Relaxed structures from a DFT study of the etch step (*Si)2(*SiH)Si(OH) + H2O(g) + H2O(g) → (*Si)2Si(OH)2 + *SiH2 + H2O(g) (H2O breaking the Si-Si dimer bond, with a second H2O as the proton's relay) on Si(100)-(2×1), with one H on each dimer atom

They can include metastable forms and reference structures, such as a clean host or a free molecule. Learned potentials proposed many of the starting structures, and made any amorphous part.

A slab (H28O3Si56), relaxed in r2SCAN+rVV10 with the first 32 atoms held:
87
Lattice="10.8715 0 0 0 10.8715 0 0 0 25" pbc="T T F"
H 0.806 0.806 6.005
H 6.239 0.804 6
H 1.912 1.912 6.005
H 7.35 1.914 6
H 3.524 3.524 6.005
H 8.957 3.522 6
H 4.63 4.63 6.005
H 10.068 4.632 6
H 0.804 6.239 6
H 6.242 6.242 6.005
H 7.348 7.348 6.005
H 1.914 7.35 6
H 3.522 8.957 6
H 8.959 8.959 6.005
H 4.632 10.068 6
H 10.066 10.066 6.005
Si 0 0 6.928
Si 5.436 0 6.928
Si 2.718 2.718 6.928
Si 8.154 2.718 6.928
Si 0 5.436 6.928
Si 5.436 5.436 6.928
Si 2.718 8.154 6.928
Si 8.154 8.154 6.928
Si 4.077 1.359 8.287
Si 9.513 1.359 8.287
Si 1.359 4.077 8.287
Si 6.795 4.077 8.287
Si 4.077 6.795 8.287
Si 9.513 6.795 8.287
Si 1.359 9.513 8.287
Si 6.795 9.513 8.287
Si 8.131 0.022 9.644
Si 5.46 2.693 9.643
Si 10.849 2.741 9.643
Si 8.176 5.413 9.643
Si 2.694 5.459 9.643
Si 0.023 8.13 9.644
Si 5.412 8.177 9.643
Si 2.74 10.852 9.644
Si 1.36 1.363 10.922
Si 4.075 4.074 10.915
Si 6.793 6.795 10.917
Si 9.514 9.512 10.92
Si 6.796 1.357 11.084
Si 9.513 4.077 11.081
Si 1.357 6.794 11.085
Si 4.076 9.514 11.08
Si 0.002 0 12.235
Si 2.722 2.721 12.24
Si 5.435 5.43 12.228
Si 8.154 8.151 12.235
Si 8.16 2.715 12.482
Si 10.87 5.432 12.486
Si 2.715 8.158 12.479
Si 5.436 10.869 12.483
Si 9.594 1.283 13.728
Si 4.005 1.431 13.727
Si 1.437 4.006 13.733
Si 6.716 4.143 13.716
Si 4.147 6.719 13.713
Si 9.44 6.871 13.729
Si 6.874 9.437 13.725
Si 1.285 9.591 13.728
Si 0.514 2.209 14.948
Si 4.932 3.22 14.938
Si 7.637 5.939 14.93
Si 5.937 7.646 14.933
Si 10.368 8.661 14.948
Si 8.665 10.364 14.945
Si 2.216 0.506 14.95
Si 3.227 4.947 14.957
H 2.593 0.124 16.343
H 0.132 2.584 16.342
H 5.332 2.841 16.326
H 7.993 5.562 16.337
H 5.561 8.009 16.333
H 10.744 8.285 16.343
H 8.285 10.742 16.339
O 2.87 5.469 16.487
H 2.737 4.749 17.147
H 4.602 5.793 17.542
H 6.062 5.368 17.77
O 5.197 5.385 18.19
O 3.193 3.503 18.279
H 4.047 3.95 18.44
H 2.767 3.432 19.137

A slab (H28O3Si56), relaxed in r2SCAN+rVV10 with the first 32 atoms held:
87
Lattice="10.8715 0 0 0 10.8715 0 0 0 25" pbc="T T F"
H 0.806 0.806 6.005
H 6.239 0.804 6
H 1.912 1.912 6.005
H 7.35 1.914 6
H 3.524 3.524 6.005
H 8.957 3.522 6
H 4.63 4.63 6.005
H 10.068 4.632 6
H 0.804 6.239 6
H 6.242 6.242 6.005
H 7.348 7.348 6.005
H 1.914 7.35 6
H 3.522 8.957 6
H 8.959 8.959 6.005
H 4.632 10.068 6
H 10.066 10.066 6.005
Si 0 0 6.928
Si 5.436 0 6.928
Si 2.718 2.718 6.928
Si 8.154 2.718 6.928
Si 0 5.436 6.928
Si 5.436 5.436 6.928
Si 2.718 8.154 6.928
Si 8.154 8.154 6.928
Si 4.077 1.359 8.287
Si 9.513 1.359 8.287
Si 1.359 4.077 8.287
Si 6.795 4.077 8.287
Si 4.077 6.795 8.287
Si 9.513 6.795 8.287
Si 1.359 9.513 8.287
Si 6.795 9.513 8.287
Si 8.13 0.023 9.642
Si 5.459 2.693 9.643
Si 10.849 2.742 9.645
Si 8.176 5.413 9.642
Si 2.695 5.457 9.643
Si 0.024 8.128 9.642
Si 5.412 8.177 9.643
Si 2.739 10.854 9.644
Si 1.363 1.367 10.925
Si 4.077 4.074 10.918
Si 6.794 6.794 10.916
Si 9.511 9.51 10.912
Si 6.795 1.358 11.084
Si 9.512 4.078 11.083
Si 1.357 6.79 11.083
Si 4.076 9.517 11.079
Si 5.438 5.43 12.229
Si 8.155 8.152 12.232
Si 10.87 10.87 12.225
Si 2.72 2.728 12.251
Si 8.156 2.716 12.484
Si 10.87 5.431 12.488
Si 2.722 8.151 12.473
Si 5.439 10.868 12.485
Si 9.59 1.277 13.721
Si 4.013 1.436 13.732
Si 1.437 4.013 13.748
Si 6.722 4.152 13.725
Si 4.155 6.719 13.71
Si 9.434 6.868 13.725
Si 6.872 9.432 13.725
Si 1.276 9.574 13.708
Si 2.201 0.5 14.91
Si 0.502 2.207 14.944
Si 4.914 3.25 14.933
Si 7.642 5.944 14.946
Si 5.937 7.645 14.94
Si 10.365 8.655 14.945
Si 8.663 10.36 14.941
Si 3.205 4.985 14.986
H 2.569 0.077 16.304
H 0.127 2.549 16.346
H 5.331 2.866 16.327
H 8.021 5.566 16.339
H 5.557 8.026 16.332
H 10.751 8.281 16.337
H 8.287 10.741 16.336
O 2.86 5.562 16.474
H 2.246 5.084 17.085
H 2.87 1.399 17.59
H 3.92 2.505 17.63
O 3.13 2.187 18.084
O 1.337 4.234 18.203
H 1.91 3.44 18.263
H 1.372 4.645 19.07

A slab (H28O3Si56), relaxed in r2SCAN+rVV10 with the first 32 atoms held:
87
Lattice="10.8715 0 0 0 10.8715 0 0 0 25" pbc="T T F"
H 0.806 0.806 6.005
H 6.239 0.804 6
H 1.912 1.912 6.005
H 7.35 1.914 6
H 3.524 3.524 6.005
H 8.957 3.522 6
H 4.63 4.63 6.005
H 10.068 4.632 6
H 0.804 6.239 6
H 6.242 6.242 6.005
H 7.348 7.348 6.005
H 1.914 7.35 6
H 3.522 8.957 6
H 8.959 8.959 6.005
H 4.632 10.068 6
H 10.066 10.066 6.005
Si 0 0 6.928
Si 5.436 0 6.928
Si 2.718 2.718 6.928
Si 8.154 2.718 6.928
Si 0 5.436 6.928
Si 5.436 5.436 6.928
Si 2.718 8.154 6.928
Si 8.154 8.154 6.928
Si 4.077 1.359 8.287
Si 9.513 1.359 8.287
Si 1.359 4.077 8.287
Si 6.795 4.077 8.287
Si 4.077 6.795 8.287
Si 9.513 6.795 8.287
Si 1.359 9.513 8.287
Si 6.795 9.513 8.287
Si 8.127 0.024 9.642
Si 5.458 2.692 9.644
Si 10.851 2.742 9.645
Si 8.18 5.411 9.642
Si 2.695 5.455 9.643
Si 0.023 8.128 9.642
Si 5.412 8.181 9.643
Si 2.739 10.856 9.645
Si 1.364 1.369 10.928
Si 4.073 4.069 10.918
Si 6.797 6.796 10.91
Si 9.51 9.512 10.912
Si 6.793 1.358 11.087
Si 9.514 4.075 11.085
Si 1.356 6.787 11.081
Si 4.079 9.523 11.082
Si 10.868 0 12.223
Si 5.444 5.426 12.215
Si 8.153 8.153 12.231
Si 2.727 2.72 12.263
Si 5.432 0.007 12.498
Si 8.155 2.715 12.484
Si 0.003 5.426 12.492
Si 2.715 8.158 12.463
Si 9.591 1.278 13.722
Si 6.711 4.146 13.718
Si 4.155 6.719 13.686
Si 9.435 6.867 13.721
Si 6.872 9.435 13.726
Si 1.286 9.593 13.704
Si 4.002 1.434 13.766
Si 1.434 4.001 13.76
Si 7.64 5.937 14.932
Si 5.936 7.639 14.927
Si 10.373 8.658 14.927
Si 8.666 10.359 14.942
Si 2.21 0.481 14.968
Si 0.509 2.186 14.954
Si 4.936 3.234 14.972
Si 3.239 4.956 14.954
H 2.556 0.011 16.336
H 0.083 2.555 16.338
H 5.393 2.886 16.347
H 8.008 5.561 16.332
H 5.542 8.006 16.322
H 10.764 8.276 16.32
H 8.297 10.733 16.34
O 2.888 5.511 16.505
H 2.569 6.418 16.539
O 2.854 2.53 17.295
H 1.969 2.662 17.646
H 3.424 3.085 17.862
H 3.934 5.037 17.949
H 5.259 4.51 18.534
O 4.307 4.483 18.657

A slab (H28O3Si56), relaxed in r2SCAN+rVV10 with the first 32 atoms held:
87
Lattice="10.8715 0 0 0 10.8715 0 0 0 25" pbc="T T F"
H 0.806 0.806 6.005
H 6.239 0.804 6
H 1.912 1.912 6.005
H 7.35 1.914 6
H 3.524 3.524 6.005
H 8.957 3.522 6
H 4.63 4.63 6.005
H 10.068 4.632 6
H 0.804 6.239 6
H 6.242 6.242 6.005
H 7.348 7.348 6.005
H 1.914 7.35 6
H 3.522 8.957 6
H 8.959 8.959 6.005
H 4.632 10.068 6
H 10.066 10.066 6.005
Si 0 0 6.928
Si 5.436 0 6.928
Si 2.718 2.718 6.928
Si 8.154 2.718 6.928
Si 0 5.436 6.928
Si 5.436 5.436 6.928
Si 2.718 8.154 6.928
Si 8.154 8.154 6.928
Si 4.077 1.359 8.287
Si 9.513 1.359 8.287
Si 1.359 4.077 8.287
Si 6.795 4.077 8.287
Si 4.077 6.795 8.287
Si 9.513 6.795 8.287
Si 1.359 9.513 8.287
Si 6.795 9.513 8.287
Si 8.13 0.027 9.641
Si 5.459 2.696 9.645
Si 10.844 2.743 9.641
Si 8.173 5.414 9.645
Si 2.699 5.458 9.645
Si 0.026 8.13 9.643
Si 5.413 8.172 9.644
Si 2.741 10.848 9.643
Si 1.355 1.362 10.911
Si 4.083 4.08 10.925
Si 6.788 6.789 10.927
Si 9.512 9.514 10.91
Si 6.795 1.361 11.085
Si 9.509 4.077 11.082
Si 1.366 6.795 11.084
Si 4.077 9.506 11.081
Si 2.714 2.721 12.226
Si 8.151 8.16 12.224
Si 0.002 10.869 12.227
Si 5.442 5.424 12.264
Si 8.152 2.722 12.491
Si 0 5.438 12.474
Si 2.729 8.146 12.493
Si 5.437 10.863 12.475
Si 9.591 1.28 13.717
Si 3.997 1.427 13.699
Si 1.432 4.008 13.722
Si 9.429 6.87 13.703
Si 6.864 9.427 13.724
Si 1.285 9.588 13.72
Si 6.733 4.147 13.767
Si 4.162 6.717 13.758
Si 2.215 0.507 14.935
Si 0.51 2.209 14.933
Si 4.925 3.191 14.939
Si 10.362 8.655 14.927
Si 8.659 10.361 14.931
Si 3.234 4.903 14.963
Si 7.666 5.955 14.967
Si 5.959 7.648 14.978
H 2.594 0.134 16.33
H 0.122 2.584 16.33
H 5.224 2.721 16.322
H 8.166 5.618 16.328
H 10.74 8.272 16.323
H 8.289 10.745 16.33
H 5.585 8.077 16.354
O 2.878 5.211 16.567
H 2.205 5.874 16.746
H 7.426 2.299 17.274
O 5.704 5.337 17.253
H 8.433 3.437 17.386
H 6.198 4.548 17.526
H 4.775 5.169 17.454
O 7.576 3.143 17.71

A slab (H26O2Si56), relaxed in r2SCAN+rVV10 with the first 32 atoms held:
84
Lattice="10.8715 0 0 0 10.8715 0 0 0 25" pbc="T T F"
H 0.806 0.806 6.005
H 6.239 0.804 6
H 1.912 1.912 6.005
H 7.35 1.914 6
H 3.524 3.524 6.005
H 8.957 3.522 6
H 4.63 4.63 6.005
H 10.068 4.632 6
H 0.804 6.239 6
H 6.242 6.242 6.005
H 7.348 7.348 6.005
H 1.914 7.35 6
H 3.522 8.957 6
H 8.959 8.959 6.005
H 4.632 10.068 6
H 10.066 10.066 6.005
Si 0 0 6.928
Si 5.436 0 6.928
Si 2.718 2.718 6.928
Si 8.154 2.718 6.928
Si 0 5.436 6.928
Si 5.436 5.436 6.928
Si 2.718 8.154 6.928
Si 8.154 8.154 6.928
Si 4.077 1.359 8.287
Si 9.513 1.359 8.287
Si 1.359 4.077 8.287
Si 6.795 4.077 8.287
Si 4.077 6.795 8.287
Si 9.513 6.795 8.287
Si 1.359 9.513 8.287
Si 6.795 9.513 8.287
Si 8.133 0.021 9.642
Si 5.461 2.692 9.643
Si 10.868 2.736 9.644
Si 8.159 5.421 9.642
Si 2.692 5.462 9.646
Si 0.022 8.13 9.643
Si 5.418 8.157 9.643
Si 2.732 10.867 9.642
Si 4.076 4.075 10.915
Si 9.512 9.512 10.918
Si 1.384 1.382 10.96
Si 9.521 4.087 11.04
Si 6.771 6.769 10.959
Si 4.068 9.506 11.038
Si 6.797 1.357 11.082
Si 1.355 6.798 11.088
Si 0.005 0.004 12.234
Si 8.146 8.15 12.234
Si 2.755 2.761 12.295
Si 5.394 5.395 12.293
Si 8.189 2.734 12.441
Si 5.42 10.835 12.44
Si 10.847 5.433 12.465
Si 2.718 8.181 12.462
Si 9.589 1.292 13.709
Si 4.017 1.38 13.72
Si 1.401 4.027 13.741
Si 6.77 4.133 13.724
Si 4.131 6.758 13.732
Si 9.433 6.879 13.728
Si 6.859 9.437 13.712
Si 1.274 9.589 13.731
Si 0.498 2.211 14.946
Si 5.94 7.657 14.949
Si 10.341 8.683 14.941
Si 8.645 10.379 14.913
Si 2.204 0.501 14.953
Si 5.608 2.54 15.001
Si 7.648 5.95 14.953
Si 2.641 5.529 15.081
H 6.611 1.533 15.45
O 1.605 6.682 15.65
H 2.577 0.13 16.35
H 0.116 2.572 16.345
H 5.076 3.079 16.291
H 5.572 8.036 16.344
H 8.284 10.743 16.316
H 3.874 4.136 16.399
H 8.023 5.581 16.351
H 10.62 8.391 16.376
O 3.249 4.871 16.454
H 1.226 6.514 16.517

A slab (H26O2Si56), relaxed in r2SCAN+rVV10 with the first 32 atoms held:
84
Lattice="10.8715 0 0 0 10.8715 0 0 0 25" pbc="T T F"
H 0.806 0.806 6.005
H 6.239 0.804 6
H 1.912 1.912 6.005
H 7.35 1.914 6
H 3.524 3.524 6.005
H 8.957 3.522 6
H 4.63 4.63 6.005
H 10.068 4.632 6
H 0.804 6.239 6
H 6.242 6.242 6.005
H 7.348 7.348 6.005
H 1.914 7.35 6
H 3.522 8.957 6
H 8.959 8.959 6.005
H 4.632 10.068 6
H 10.066 10.066 6.005
Si 0 0 6.928
Si 5.436 0 6.928
Si 2.718 2.718 6.928
Si 8.154 2.718 6.928
Si 0 5.436 6.928
Si 5.436 5.436 6.928
Si 2.718 8.154 6.928
Si 8.154 8.154 6.928
Si 4.077 1.359 8.287
Si 9.513 1.359 8.287
Si 1.359 4.077 8.287
Si 6.795 4.077 8.287
Si 4.077 6.795 8.287
Si 9.513 6.795 8.287
Si 1.359 9.513 8.287
Si 6.795 9.513 8.287
Si 8.131 0.023 9.643
Si -0.001 2.734 9.645
Si 5.46 2.692 9.644
Si 8.158 5.42 9.64
Si 2.693 5.461 9.646
Si 0.022 8.131 9.642
Si 5.418 8.158 9.644
Si 2.733 10.866 9.642
Si 4.075 4.075 10.918
Si 9.513 9.514 10.917
Si 1.389 1.382 10.963
Si 9.515 4.081 11.034
Si 6.771 6.766 10.958
Si 4.071 9.51 11.039
Si 6.794 1.357 11.086
Si 1.356 6.8 11.085
Si 0.007 0.004 12.235
Si 8.143 8.153 12.23
Si 2.761 2.758 12.303
Si 5.4 5.389 12.296
Si 8.186 2.735 12.444
Si 10.837 5.434 12.449
Si 5.411 10.845 12.449
Si 2.719 8.185 12.459
Si 9.587 1.29 13.709
Si 4.027 1.397 13.75
Si 1.377 4.024 13.722
Si 6.762 4.121 13.735
Si 4.132 6.76 13.722
Si 9.433 6.879 13.717
Si 6.858 9.44 13.711
Si 1.282 9.594 13.732
Si 0.494 2.21 14.947
Si 7.652 5.945 14.943
Si 5.945 7.653 14.941
Si 10.347 8.68 14.932
Si 8.649 10.372 14.915
Si 2.206 0.508 14.96
Si 5.652 2.509 15.04
Si 2.655 5.488 15.033
H 6.699 1.47 15.271
O 1.717 6.664 15.722
O 3.336 4.555 16.208
H 0.108 2.582 16.341
H 8.03 5.59 16.346
H 5.575 8.023 16.341
H 8.295 10.728 16.322
H 2.561 0.131 16.359
H 5.237 2.954 16.391
H 1.052 6.387 16.36
H 10.636 8.362 16.361
H 3.992 4.958 16.783

A slab (H26O2Si56), relaxed in r2SCAN+rVV10 with the first 32 atoms held:
84
Lattice="10.8715 0 0 0 10.8715 0 0 0 25" pbc="T T F"
H 0.806 0.806 6.005
H 6.239 0.804 6
H 1.912 1.912 6.005
H 7.35 1.914 6
H 3.524 3.524 6.005
H 8.957 3.522 6
H 4.63 4.63 6.005
H 10.068 4.632 6
H 0.804 6.239 6
H 6.242 6.242 6.005
H 7.348 7.348 6.005
H 1.914 7.35 6
H 3.522 8.957 6
H 8.959 8.959 6.005
H 4.632 10.068 6
H 10.066 10.066 6.005
Si 0 0 6.928
Si 5.436 0 6.928
Si 2.718 2.718 6.928
Si 8.154 2.718 6.928
Si 0 5.436 6.928
Si 5.436 5.436 6.928
Si 2.718 8.154 6.928
Si 8.154 8.154 6.928
Si 4.077 1.359 8.287
Si 9.513 1.359 8.287
Si 1.359 4.077 8.287
Si 6.795 4.077 8.287
Si 4.077 6.795 8.287
Si 9.513 6.795 8.287
Si 1.359 9.513 8.287
Si 6.795 9.513 8.287
Si 8.126 0.027 9.643
Si 0.001 2.732 9.643
Si 5.46 2.694 9.647
Si 8.159 5.419 9.641
Si 2.694 5.46 9.646
Si 0.022 8.133 9.64
Si 5.421 8.154 9.644
Si 2.736 10.865 9.642
Si 4.076 4.077 10.922
Si 9.511 9.515 10.912
Si 1.396 1.387 10.963
Si 9.514 4.076 11.033
Si 6.765 6.759 10.964
Si 4.078 9.511 11.036
Si 6.794 1.36 11.091
Si 1.356 6.8 11.08
Si 0.002 0.011 12.223
Si 8.144 8.151 12.224
Si 2.765 2.761 12.312
Si 5.389 5.392 12.313
Si 10.839 5.43 12.442
Si 2.726 8.185 12.448
Si 8.183 2.739 12.45
Si 5.413 10.845 12.454
Si 9.593 1.293 13.711
Si 1.379 4.034 13.725
Si 4.113 6.765 13.738
Si 9.427 6.866 13.705
Si 6.863 9.434 13.709
Si 1.29 9.605 13.705
Si 4.033 1.399 13.76
Si 6.758 4.122 13.751
Si 0.498 2.217 14.948
Si 7.649 5.949 14.95
Si 5.941 7.654 14.943
Si 10.349 8.677 14.892
Si 8.654 10.374 14.917
Si 2.203 0.511 14.957
Si 5.7 2.46 15.037
H 6.761 1.406 15.086
Si 2.705 5.426 15.075
H 1.366 7.102 15.904
O 3.57 4.377 16.004
O 1.863 6.321 16.167
H 0.109 2.582 16.342
H 8.038 5.597 16.348
H 5.583 8.038 16.342
H 10.728 8.305 16.294
H 8.316 10.71 16.33
H 2.552 0.112 16.353
H 5.417 2.763 16.459
H 3.964 4.726 16.808

A slab (H26O2Si56), relaxed in r2SCAN+rVV10 with the first 32 atoms held:
84
Lattice="10.8715 0 0 0 10.8715 0 0 0 25" pbc="T T F"
H 0.806 0.806 6.006
H 6.239 0.804 6
H 1.912 1.912 6.006
H 7.35 1.914 6
H 3.524 3.524 6.006
H 8.957 3.522 6
H 4.63 4.63 6.006
H 10.068 4.632 6
H 0.804 6.239 6
H 6.242 6.242 6.006
H 7.348 7.348 6.006
H 1.914 7.35 6
H 3.522 8.957 6
H 8.959 8.959 6.006
H 4.632 10.068 6
H 10.066 10.066 6.006
Si 0 0 6.928
Si 5.436 0 6.928
Si 2.718 2.718 6.928
Si 8.154 2.718 6.928
Si 0 5.436 6.928
Si 5.436 5.436 6.928
Si 2.718 8.154 6.928
Si 8.154 8.154 6.928
Si 4.077 1.359 8.287
Si 9.513 1.359 8.287
Si 1.359 4.077 8.287
Si 6.795 4.077 8.287
Si 4.077 6.795 8.287
Si 9.513 6.795 8.287
Si 1.359 9.513 8.287
Si 6.795 9.513 8.287
Si 8.133 0.021 9.644
Si 5.462 2.692 9.643
Si 10.868 2.736 9.646
Si 8.159 5.421 9.643
Si 2.692 5.463 9.646
Si 0.023 8.13 9.644
Si 5.42 8.157 9.645
Si 2.733 10.865 9.643
Si 4.078 4.078 10.917
Si 9.512 9.512 10.921
Si 1.385 1.381 10.962
Si 9.519 4.086 11.04
Si 6.772 6.768 10.962
Si 4.069 9.505 11.042
Si 6.797 1.357 11.084
Si 1.356 6.799 11.089
Si 0.005 0.005 12.238
Si 8.149 8.147 12.239
Si 2.758 2.761 12.296
Si 5.394 5.397 12.299
Si 8.189 2.734 12.444
Si 5.421 10.836 12.444
Si 10.844 5.434 12.466
Si 2.722 8.177 12.467
Si 9.589 1.292 13.714
Si 4.02 1.382 13.726
Si 1.396 4.021 13.737
Si 6.771 4.135 13.727
Si 4.127 6.752 13.745
Si 9.437 6.877 13.736
Si 6.861 9.436 13.716
Si 1.275 9.588 13.733
Si 10.343 8.683 14.946
Si 8.648 10.378 14.918
Si 2.203 0.504 14.956
Si 0.497 2.211 14.953
Si 5.612 2.541 15.006
Si 7.651 5.948 14.959
Si 5.943 7.655 14.953
Si 2.622 5.517 15.086
H 6.619 1.536 15.453
O 1.47 6.559 15.648
H 0.116 2.576 16.349
H 5.08 3.074 16.299
H 5.577 8.036 16.349
H 8.284 10.745 16.319
H 2.577 0.13 16.353
H 4.015 4.299 16.419
H 8.021 5.576 16.357
H 10.634 8.405 16.382
O 3.271 4.911 16.466
H 1.603 6.884 16.543

A slab (H26O2Si56), relaxed in r2SCAN+rVV10 with the first 32 atoms held:
84
Lattice="10.8715 0 0 0 10.8715 0 0 0 25" pbc="T T F"
H 0.806 0.806 6.005
H 6.239 0.804 6
H 1.912 1.912 6.005
H 7.35 1.914 6
H 3.524 3.524 6.005
H 8.957 3.522 6
H 4.63 4.63 6.005
H 10.068 4.632 6
H 0.804 6.239 6
H 6.242 6.242 6.005
H 7.348 7.348 6.005
H 1.914 7.35 6
H 3.522 8.957 6
H 8.959 8.959 6.005
H 4.632 10.068 6
H 10.066 10.066 6.005
Si 0 0 6.928
Si 5.436 0 6.928
Si 2.718 2.718 6.928
Si 8.154 2.718 6.928
Si 0 5.436 6.928
Si 5.436 5.436 6.928
Si 2.718 8.154 6.928
Si 8.154 8.154 6.928
Si 4.077 1.359 8.287
Si 9.513 1.359 8.287
Si 1.359 4.077 8.287
Si 6.795 4.077 8.287
Si 4.077 6.795 8.287
Si 9.513 6.795 8.287
Si 1.359 9.513 8.287
Si 6.795 9.513 8.287
Si 8.127 0.027 9.643
Si 0 2.733 9.644
Si 5.46 2.694 9.647
Si 8.16 5.418 9.642
Si 2.694 5.46 9.646
Si 0.021 8.132 9.64
Si 5.422 8.153 9.643
Si 2.735 10.867 9.642
Si 4.077 4.077 10.922
Si 9.511 9.515 10.912
Si 1.395 1.389 10.964
Si 9.514 4.075 11.036
Si 6.766 6.758 10.964
Si 4.078 9.511 11.033
Si 6.794 1.36 11.091
Si 1.354 6.798 11.08
Si 0.003 0.01 12.224
Si 8.142 8.152 12.223
Si 2.762 2.765 12.313
Si 5.392 5.389 12.313
Si 10.84 5.428 12.448
Si 2.723 8.186 12.442
Si 5.414 10.843 12.45
Si 8.181 2.741 12.454
Si 9.591 1.291 13.71
Si 1.389 4.042 13.738
Si 4.12 6.776 13.725
Si 9.42 6.864 13.705
Si 6.861 9.433 13.71
Si 1.288 9.599 13.705
Si 4.032 1.396 13.751
Si 6.755 4.121 13.76
Si 0.5 2.214 14.943
Si 5.936 7.657 14.948
Si 10.348 8.676 14.892
Si 8.651 10.372 14.918
Si 2.205 0.505 14.95
Si 5.695 2.454 15.037
Si 7.642 5.952 14.957
H 6.747 1.392 15.087
Si 2.729 5.45 15.077
H 1.053 6.786 15.914
O 3.78 4.58 15.999
O 1.837 6.29 16.171
H 2.556 0.117 16.349
H 0.117 2.571 16.342
H 5.571 8.047 16.341
H 10.72 8.297 16.295
H 8.314 10.71 16.331
H 8.041 5.604 16.353
H 5.392 2.737 16.459
H 3.428 4.163 16.791
